Relaxed surfaces of Th2SnO5 (P4/nmm)

Miller indices refer to the conventional cell with roughly a = 3.9 Å, c = 31.9 Å. A slab's termination, or an adsorbate's site, needn't be the most stable one. Unless it was free, the lattice is the bulk crystal's, which may come from another functional.

A (001) slab (20 O, 4 Sn and 8 Th atoms), relaxed in r2SCAN with the first 22 atoms held:
32
Lattice="3.9428 0 0 0 3.9428 0 0 0 45.1119" pbc="T T F"
Th 1.971 0 13.116
O 0 0 14.52
O 1.971 1.971 14.52
Th 0 1.971 15.924
O 0 0 17.329
O 1.971 1.971 17.329
Th 1.971 0 18.733
O 0 0 20.138
O 1.971 1.971 20.138
Th 0 1.971 21.542
O 0 0 22.947
O 1.971 1.971 22.947
Th 1.971 0 24.351
O 0 0 25.756
O 1.971 1.971 25.756
Th 0 1.971 27.16
O 0 0 28.565
O 1.971 1.971 28.565
Th 1.971 0 29.97
O 0 0 31.372
O 1.971 1.971 31.372
Sn 0 1.971 32.466
Sn 1.971 0 7.8
O 0 0 8.903
O 1.971 1.971 8.903
Th 0 1.971 10.306
O 0 0 11.711
O 1.971 1.971 11.711
Sn 1.971 0 35.1
O 0 0 36.206
O 1.971 1.971 36.206
Sn 0 1.971 37.317

A (102) slab (60 O, 12 Sn and 24 Th atoms), relaxed in r2SCAN with the first 32 atoms held:
96
Lattice="3.9428 0 0 0 33.0776 0 0 0 26.6266" pbc="T T F"
O 0 24.802 11.639
O 1.971 0.378 11.733
O 0 9.031 11.828
Sn 0 17.815 11.954
Th 1.971 26.166 11.974
Th 0 1.742 12.068
Sn 1.971 10.092 12.088
O 1.971 18.877 12.215
O 0 27.53 12.309
O 1.971 3.106 12.403
O 1.971 21.604 12.884
O 0 13.719 12.978
O 0 30.258 12.978
O 1.971 5.834 13.073
Sn 1.971 14.789 13.241
Th 0 22.968 13.219
Th 1.971 31.622 13.313
Th 0 7.199 13.408
O 1.971 24.332 13.554
O 0 32.986 13.648
O 1.971 8.561 13.742
O 0 18.407 14.129
O 1.971 27.06 14.223
O 0 2.636 14.318
Th 1.971 19.769 14.464
Sn 0 12.178 14.63
Th 0 28.424 14.558
Th 1.971 4 14.653
O 0 21.134 14.799
O 1.971 13.249 14.893
O 1.971 29.788 14.893
O 0 5.364 14.987
O 1.971 1.218 7.939
O 0 25.662 7.85
O 0 9.744 7.979
Sn 1.971 10.787 8.272
Sn 0 18.7 8.312
Th 1.971 27.028 8.27
Th 0 2.586 8.361
O 1.971 19.69 8.458
O 0 28.3 8.471
O 1.971 3.854 8.567
O 1.971 22.704 9.124
O 0 31.331 9.199
O 1.971 6.887 9.311
Th 0 23.918 9.401
O 0 14.623 9.476
Th 1.971 32.557 9.501
Th 0 8.1 9.618
Sn 1.971 15.573 9.688
O 1.971 25.35 9.759
O 0 0.907 9.852
O 1.971 9.558 9.97
O 0 19.305 10.342
O 1.971 28 10.348
O 0 3.557 10.441
Th 1.971 20.767 10.55
Th 0 29.401 10.621
Th 1.971 4.956 10.72
Sn 0 13.018 10.863
O 0 22.059 10.959
O 1.971 30.712 11.047
O 0 6.263 11.147
O 1.971 14.063 11.176
O 0 23.886 15.491
O 0 8.09 15.633
O 1.971 32.538 15.586
Sn 0 16.904 15.894
Th 1.971 25.202 15.906
Th 0 0.766 16.003
Sn 1.971 9.089 15.95
O 1.971 17.989 16.086
O 0 26.6 16.188
O 1.971 2.174 16.284
O 0 12.879 16.696
O 1.971 20.624 16.693
O 0 29.257 16.776
O 1.971 4.829 16.872
Sn 1.971 13.942 17.024
Th 0 22.052 17.03
Th 1.971 30.686 17.124
Th 0 6.252 17.21
O 1.971 23.274 17.337
O 1.971 7.488 17.432
O 0 31.914 17.429
O 0 17.716 17.922
O 1.971 26.308 18.063
O 0 1.878 18.163
Sn 0 11.381 18.198
Th 1.971 18.964 18.185
Th 0 27.577 18.262
Th 1.971 3.145 18.357
O 1.971 12.341 18.418
O 0 20.316 18.614
O 1.971 28.947 18.689
O 0 4.522 18.778

A (102) slab (60 O, 12 Sn and 24 Th atoms), relaxed in r2SCAN:
96
Lattice="3.9428 0 0 0 33.0776 0 0 0 26.7204" pbc="T T F"
O 1.971 28.849 7.947
O 0 4.387 8.028
O 0 20.286 7.971
Th 1.971 21.579 8.315
Th 0 30.208 8.38
Th 1.971 5.747 8.46
O 0 22.894 8.481
O 0 7.016 8.649
Sn 0 14.137 8.643
O 1.971 31.488 8.561
O 1.971 15.059 8.934
O 0 25.895 9.197
O 1.971 1.438 9.279
O 0 10.05 9.421
Sn 0 18.75 9.464
Th 1.971 27.116 9.506
Th 0 2.664 9.597
Sn 1.971 10.978 9.802
O 1.971 19.814 9.795
O 0 28.545 9.876
O 1.971 4.094 9.964
O 1.971 22.523 10.365
O 0 31.191 10.449
O 1.971 6.749 10.536
Th 0 23.965 10.598
O 0 14.667 10.702
Th 1.971 32.595 10.686
Th 0 8.116 10.772
Sn 1.971 15.784 10.914
O 1.971 25.249 11.038
O 0 0.815 11.129
O 1.971 9.461 11.247
O 0 19.367 11.684
O 1.971 27.975 11.718
O 0 3.528 11.81
Th 1.971 20.719 12.039
Th 0 29.369 12.124
Th 1.971 4.913 12.222
Sn 0 13.082 12.203
O 0 22.097 12.298
O 1.971 30.71 12.382
O 0 6.261 12.464
O 1.971 14.124 12.464
O 1.971 0.362 13.046
O 0 24.825 12.963
O 0 8.987 13.104
Sn 0 17.866 13.284
Th 1.971 26.181 13.316
Th 0 1.726 13.405
Sn 1.971 10.042 13.436
O 1.971 18.921 13.616
O 0 27.546 13.674
O 1.971 3.082 13.758
O 0 13.784 14.257
O 1.971 21.646 14.256
O 0 30.275 14.338
O 1.971 5.811 14.422
Sn 1.971 14.826 14.517
Th 0 22.995 14.499
Th 1.971 31.617 14.597
Th 0 7.188 14.682
O 1.971 24.38 14.911
O 1.971 8.541 15.037
O 0 33.011 15.002
O 0 18.447 15.474
O 1.971 27.093 15.591
O 0 2.659 15.682
Sn 0 12.124 15.807
Th 1.971 19.792 15.949
O 1.971 13.24 16.018
Th 0 28.39 16.034
Th 1.971 3.943 16.122
O 0 21.159 16.184
O 1.971 29.795 16.271
O 0 5.385 16.355
O 0 23.814 16.757
O 1.971 32.44 16.844
O 0 8.094 16.926
Sn 0 16.93 16.919
Th 1.971 25.244 17.124
Th 0 0.792 17.215
Sn 1.971 9.158 17.257
O 1.971 17.857 17.299
O 0 26.47 17.441
O 1.971 2.013 17.523
O 0 12.848 17.787
Sn 1.971 13.771 18.077
O 1.971 20.891 18.071
O 1.971 5.013 18.239
O 0 29.498 18.159
Th 0 22.161 18.261
Th 1.971 30.777 18.34
Th 0 6.329 18.406
O 1.971 7.622 18.749
O 1.971 23.52 18.692
O 0 32.136 18.774

A (101) slab (60 O, 12 Sn and 24 Th atoms), relaxed in r2SCAN:
96
Lattice="3.9428 0 0 0 32.3649 0 0 0 27.264" pbc="T T F"
O 1.971 8.048 7.836
Th 0 9.422 8.129
O 0 26.205 8.128
O 1.971 10.707 8.253
Th 1.971 27.6 8.394
O 0 28.886 8.424
O 0 31.931 8.77
Sn 0 14.593 8.947
Th 1.971 0.882 9.038
O 0 2.214 9.079
O 1.971 15.559 9.09
O 0 5.254 9.436
O 1.971 20.338 9.434
Sn 0 19.319 9.452
Th 1.971 6.487 9.604
O 1.971 23.441 9.731
O 0 7.959 9.792
Th 0 24.679 9.889
O 0 10.644 10.106
O 1.971 26.155 10.087
Sn 1.971 11.699 10.171
O 1.971 28.858 10.332
Th 0 30.244 10.39
O 1.971 31.649 10.666
O 0 15.435 10.894
Sn 1.971 16.545 10.949
O 1.971 2.03 10.992
Th 0 3.482 11.06
O 1.971 4.82 11.334
O 0 20.223 11.36
Th 1.971 21.684 11.354
O 0 23.018 11.634
O 1.971 7.603 11.691
Th 0 9.029 11.954
O 1.971 10.407 12.027
O 0 25.806 11.985
Th 1.971 27.242 12.227
O 0 28.606 12.318
Sn 0 14.06 12.613
O 0 31.389 12.631
O 1.971 15.155 12.701
Th 1.971 0.413 12.846
O 0 1.81 12.953
Sn 0 18.931 13.152
O 1.971 20.025 13.248
O 0 4.601 13.295
Th 1.971 5.993 13.492
O 1.971 22.821 13.589
O 0 7.382 13.675
Th 0 24.211 13.772
O 0 10.178 14.016
O 1.971 25.603 13.969
Sn 1.971 11.272 14.112
O 1.971 28.393 14.31
Th 0 29.791 14.418
O 0 15.048 14.563
O 1.971 31.18 14.633
Sn 1.971 16.143 14.651
O 1.971 1.597 14.946
Th 0 2.961 15.037
O 0 19.797 15.237
O 1.971 4.397 15.279
Th 1.971 21.174 15.31
O 1.971 7.185 15.63
O 0 22.6 15.573
Th 0 8.52 15.91
O 1.971 9.98 15.904
O 0 25.384 15.93
Th 1.971 26.721 16.204
Sn 0 13.659 16.315
O 0 28.173 16.272
O 1.971 14.768 16.37
O 0 30.919 16.598
O 0 1.345 16.932
Th 1.971 32.324 16.874
Sn 0 18.504 17.093
O 0 4.048 17.177
O 1.971 19.56 17.158
Th 1.971 5.525 17.375
O 0 6.763 17.533
O 1.971 22.244 17.472
Th 0 23.717 17.66
O 0 9.866 17.83
Sn 1.971 10.884 17.812
O 1.971 24.949 17.828
O 0 14.645 18.174
O 1.971 27.989 18.185
Th 0 29.321 18.226
Sn 1.971 15.611 18.317
O 1.971 30.637 18.494
O 1.971 1.317 18.84
Th 0 2.603 18.87
O 0 19.497 19.011
O 1.971 3.999 19.136
Th 1.971 20.782 19.135
O 0 22.155 19.428

A (101) slab (60 O, 12 Sn and 24 Th atoms), relaxed in r2SCAN:
96
Lattice="3.9428 0 0 0 32.3649 0 0 0 28.4074" pbc="T T F"
Sn 0 19.301 8.016
O 1.971 20.297 8.008
O 1.971 23.345 8.302
Th 0 24.651 8.574
O 1.971 25.975 8.634
O 1.971 28.946 9.006
Th 0 30.245 9.283
O 1.971 31.571 9.339
O 1.971 2.171 9.712
O 0 15.496 9.685
Sn 1.971 16.474 9.812
O 0 20.23 9.925
Th 1.971 21.658 9.925
Th 0 3.465 9.984
O 1.971 4.8 10.037
O 0 23.057 10.199
O 1.971 7.794 10.419
O 0 25.819 10.542
Th 1.971 27.241 10.613
Th 0 9.075 10.716
O 1.971 10.398 10.849
O 0 28.638 10.899
O 0 31.402 11.249
Th 1.971 0.459 11.323
Sn 0 14.077 11.261
O 1.971 15.166 11.466
O 0 1.856 11.601
Sn 0 18.943 11.749
O 1.971 20.013 11.807
O 0 4.62 11.948
Th 1.971 6.044 12.016
O 1.971 22.813 12.154
O 0 7.433 12.296
Th 0 24.201 12.393
O 1.971 25.594 12.51
O 0 10.168 12.729
Sn 1.971 11.298 12.781
O 1.971 28.38 12.863
Th 0 29.766 13.099
O 1.971 31.168 13.213
O 0 15.031 13.291
Sn 1.971 16.111 13.464
O 1.971 1.592 13.563
O 0 19.8 13.735
Th 0 2.978 13.8
O 1.971 4.377 13.914
Th 1.971 21.191 13.894
O 0 22.567 14.146
O 1.971 7.156 14.262
Th 0 8.532 14.513
O 0 25.346 14.493
Th 1.971 26.745 14.608
O 1.971 9.923 14.672
O 0 28.131 14.845
Sn 0 13.612 14.943
O 1.971 14.692 15.117
O 0 30.92 15.194
Th 1.971 32.322 15.308
O 0 1.343 15.544
Sn 0 18.425 15.627
O 1.971 19.555 15.678
O 0 4.129 15.897
Th 1.971 5.522 16.014
O 1.971 22.291 16.111
O 0 6.91 16.254
Th 0 23.68 16.391
O 1.971 25.104 16.46
O 0 9.71 16.6
Sn 1.971 10.78 16.658
O 1.971 27.867 16.806
O 0 14.557 16.941
Sn 1.971 15.646 17.146
Th 0 29.264 17.084
O 1.971 30.686 17.159
O 1.971 1.085 17.509
O 0 19.325 17.558
Th 1.971 20.648 17.691
Th 0 2.482 17.794
O 1.971 3.904 17.866
O 0 21.93 17.988
O 1.971 6.666 18.209
O 0 24.924 18.37
Th 1.971 26.259 18.423
Th 0 8.065 18.482
O 1.971 9.493 18.482
Sn 0 13.25 18.596
O 1.971 14.227 18.723
O 0 27.552 18.696
O 0 30.517 19.068
Th 1.971 31.843 19.124
O 0 0.777 19.402
O 0 3.748 19.773
Th 1.971 5.072 19.834
O 0 6.378 20.105
O 0 9.426 20.399
Sn 1.971 10.422 20.391
